Relaxed surfaces of Sc2TiO5 (Cmc21)

Miller indices refer to the conventional cell with roughly a = 3.9 Å, b = 10.2 Å, c = 10.3 Å. A slab's termination, or an adsorbate's site, needn't be the most stable one. Unless it was free, the lattice is the bulk crystal's, which may come from another functional.

A (110) slab (30 O, 12 Sc and 6 Ti atoms), relaxed in r2SCAN:
48
Lattice="5.4225 0 0 0 10.2424 0 0 0 24.3518" pbc="T T F"
O 1.474 0.041 7.52
O 1.287 6.509 7.514
O 2.108 3.047 7.864
Sc 2.302 8.378 7.975
Sc 2.766 5.068 8.106
O 3.84 6.973 8.219
Ti 2.732 1.267 8.335
O 3.646 9.729 8.542
O 4.529 1.836 8.675
O 4.662 4.659 8.659
Ti 0.027 6.382 8.883
Sc 0.032 0.021 9.043
Sc 0.522 3.186 9.251
O 0.906 8.283 9.403
O 1.581 5.048 9.654
O 1.693 1.348 9.834
O 5.168 6.493 10.979
O 5.285 10.222 11.102
O 0.518 3.119 11.356
Sc 0.868 8.339 11.48
Sc 1.393 5.119 11.678
Ti 1.39 1.254 11.852
O 2.367 6.99 11.956
O 2.162 9.78 12.084
O 3.233 4.659 12.268
O 3.028 1.868 12.396
Ti 4.005 6.375 12.5
Sc 4.002 10.24 12.673
Sc 4.527 3.218 12.872
O 4.877 8.24 12.996
O 0.11 5.1 13.25
O 0.227 1.372 13.373
O 3.702 6.469 14.517
O 3.814 10.169 14.698
O 4.489 3.161 14.949
Sc 4.873 8.307 15.101
Sc 5.363 5.142 15.309
Ti 5.368 1.261 15.469
O 0.866 6.957 15.676
O 0.733 9.781 15.692
O 1.749 4.607 15.81
Ti 2.663 6.388 16.017
O 1.555 1.851 16.133
Sc 2.629 10.19 16.246
Sc 3.093 3.257 16.376
O 3.287 8.168 16.488
O 4.108 1.388 16.838
O 3.921 5.162 16.832

A (100) slab (60 O, 24 Sc and 12 Ti atoms), relaxed in r2SCAN:
96
Lattice="10.1408 0 0 0 10.2424 0 0 0 24.5099" pbc="T T F"
O 0.398 3.356 7.13
O 9.743 8.478 7.13
O 7.343 5.098 7.351
O 2.797 10.219 7.351
Sc 8.667 0.054 7.485
Sc 1.846 1.901 7.549
O 7.996 2.086 7.491
O 3.055 3.703 7.5
Sc 1.474 5.175 7.485
Sc 8.295 7.022 7.549
O 2.145 7.207 7.491
O 7.086 8.824 7.5
Ti 8.767 3.875 7.675
Ti 1.374 8.996 7.675
O 0.412 0.53 7.756
O 9.729 5.651 7.756
O 5.614 0.461 9.239
Ti 3.704 3.861 9.224
O 4.527 5.582 9.239
Ti 6.437 8.982 9.224
Sc 7.037 1.923 9.344
O 5.467 3.259 9.286
Sc 6.471 5.112 9.291
Sc 3.104 7.044 9.344
O 4.674 8.38 9.286
Sc 3.67 10.233 9.291
O 8.123 0.045 9.372
O 2.704 1.942 9.363
O 2.017 5.166 9.372
O 7.436 7.063 9.363
O 8.304 3.769 9.454
O 1.837 8.89 9.454
O 3.075 0.024 11.265
Sc 1.968 1.889 11.302
O 7.812 1.978 11.294
O 0.378 3.236 11.313
O 3.176 3.736 11.264
Sc 1.391 5.11 11.314
O 7.066 5.146 11.265
Sc 8.173 7.01 11.302
O 2.329 7.099 11.294
O 9.763 8.357 11.313
O 6.965 8.857 11.264
Sc 8.75 10.231 11.314
O 0.547 0.444 11.402
Ti 8.796 3.853 11.414
O 9.594 5.565 11.402
Ti 1.345 8.974 11.414
O 5.618 0.444 13.108
Ti 3.726 3.853 13.096
O 4.523 5.565 13.108
Ti 6.415 8.974 13.096
O 8.145 0.024 13.245
Sc 7.039 1.889 13.208
O 2.742 1.978 13.216
O 5.449 3.236 13.197
O 8.246 3.736 13.246
O 1.996 5.146 13.245
Sc 6.461 5.11 13.196
Sc 3.102 7.01 13.208
O 7.399 7.099 13.216
O 4.692 8.357 13.197
O 1.894 8.857 13.246
Sc 3.68 10.231 13.196
O 3.053 0.045 15.138
O 7.775 1.942 15.147
O 3.233 3.769 15.056
O 7.088 5.166 15.138
O 2.366 7.063 15.147
O 6.908 8.89 15.056
Sc 1.967 1.923 15.166
O 0.397 3.259 15.224
Sc 1.4 5.112 15.218
Sc 8.174 7.044 15.166
O 9.744 8.38 15.224
Sc 8.741 10.233 15.218
O 0.543 0.461 15.271
Ti 8.774 3.861 15.286
O 9.598 5.582 15.271
Ti 1.367 8.982 15.286
O 5.482 0.53 16.754
Ti 3.697 3.875 16.835
O 4.659 5.651 16.754
Ti 6.444 8.996 16.835
Sc 3.596 0.054 17.025
Sc 6.916 1.901 16.961
O 2.926 2.086 17.019
O 8.126 3.703 17.01
Sc 6.545 5.175 17.025
Sc 3.225 7.022 16.961
O 7.215 7.207 17.019
O 2.015 8.824 17.01
O 2.273 5.098 17.159
O 7.868 10.219 17.159
O 5.468 3.356 17.38
O 4.673 8.478 17.38

A (023) slab (40 O, 16 Sc and 8 Ti atoms), relaxed in r2SCAN with the first 27 atoms held:
64
Lattice="3.844 0 0 1.922 18.3382 0 0 0 25.8432" pbc="T T F"
O 3.844 12.608 10.894
O 3.844 4.578 11.052
Sc 3.844 10.539 11.112
O 3.844 16.518 11.221
Ti 1.922 5.076 11.257
Ti 3.844 14.382 11.349
Sc 1.922 17.015 11.608
Sc 1.922 8.052 11.747
O 1.922 14.76 11.734
Sc 3.844 2.536 11.896
O 3.844 8.597 12.062
O 3.844 0.542 12.309
O 1.922 3.227 12.264
O 1.922 6.165 12.729
O 3.844 10.907 13.114
O 3.844 14.145 13.441
O 1.922 16.814 13.726
O 1.922 8.784 13.884
Sc 1.922 14.745 13.944
O 3.844 2.386 14.053
Ti 3.844 9.282 14.089
Ti 3.844 0.25 14.181
Sc 1.922 2.883 14.44
O 1.922 0.627 14.566
Sc 3.844 12.258 14.579
Sc 1.922 6.741 14.728
O 1.922 12.803 14.894
O 3.844 2.375 7.434
O 3.844 5.849 7.918
O 1.922 8.611 7.951
O 1.922 12.16 8.226
O 1.922 0.285 8.252
Sc 1.922 6.441 8.319
Ti 3.844 0.975 8.459
Ti 1.922 10.156 8.692
Sc 3.844 3.91 8.796
Sc 3.844 12.718 8.803
O 3.844 10.553 8.959
O 1.922 4.427 9.232
Sc 3.844 16.751 9.176
O 3.844 14.658 9.348
O 1.922 17.259 9.476
O 3.844 2.007 9.922
O 1.922 6.751 10.279
O 1.922 9.943 10.607
O 1.922 4.742 15.131
O 3.844 7.412 15.092
O 3.844 10.32 15.534
O 1.922 15.152 15.898
O 3.844 0.081 16.193
O 1.922 2.681 16.648
Sc 1.922 0.532 16.671
O 3.844 12.922 16.67
Ti 1.922 4.52 16.947
O 1.922 6.594 16.894
Ti 1.922 13.362 17
Sc 3.844 7.221 17.253
O 3.844 4.815 17.446
Sc 1.922 16.307 17.455
Sc 3.844 10.815 17.556
O 3.844 17.172 17.713
O 1.922 11.539 17.789
O 3.844 8.908 18.035
O 1.922 14.521 18.331
